Relaxed structures from a DFT study of bis(N,N'-diisopropylacetamidinato)cobalt adsorbed on α-cristobalite SiO2(101) with 4.9 single silanols per nm²

They can include metastable forms and reference structures, such as a clean host or a free molecule. Learned potentials proposed many of the starting structures, and made any amorphous part.

The free adsorbate (C16CoH34N4, net moment 3 μB), relaxed in r2SCAN+rVV10:
55
C16CoH34N4
Co -0.118 -0.048 -0.176
C 1.022 1.56 2.838
C -0.194 0.663 3.025
C 0.164 -0.57 3.857
N -0.686 0.289 1.718
C -1.906 -0.174 1.466
C -3.02 -0.271 2.468
N -2.016 -0.553 0.198
C -3.245 -1.006 -0.415
C -2.904 -2.043 -1.478
C -4.007 0.169 -1.029
H 1.792 1.023 2.276
H 1.441 1.863 3.799
H 0.756 2.454 2.272
H -0.958 1.239 3.569
H 0.55 -0.286 4.839
H -0.705 -1.214 4.002
H 0.93 -1.151 3.338
H -3.234 -1.32 2.688
H -2.769 0.228 3.4
H -3.936 0.167 2.069
H -3.888 -1.484 0.338
H -3.804 -2.4 -1.983
H -2.24 -1.599 -2.223
H -2.387 -2.895 -1.034
H -3.383 0.652 -1.785
H -4.934 -0.163 -1.502
H -4.254 0.917 -0.273
C 1.736 3.323 -1.286
C 0.877 2.382 -2.131
C -0.549 2.905 -2.243
N 0.831 1.058 -1.55
C 1.776 0.133 -1.68
C 3.02 0.271 -2.51
N 1.474 -0.954 -0.977
C 2.347 -2.095 -0.821
C 3.255 -1.918 0.397
C 1.492 -3.348 -0.678
H 1.763 4.328 -1.713
H 1.323 3.386 -0.276
H 2.761 2.954 -1.205
H 1.3 2.337 -3.145
H -1.15 2.25 -2.875
H -1.011 2.933 -1.252
H -0.568 3.912 -2.664
H 3.908 0.202 -1.878
H 3.079 -0.539 -3.239
H 3.049 1.219 -3.041
H 2.981 -2.211 -1.712
H 3.915 -2.779 0.531
H 2.641 -1.808 1.294
H 3.871 -1.022 0.303
H 0.831 -3.242 0.186
H 0.868 -3.492 -1.561
H 2.111 -4.235 -0.535
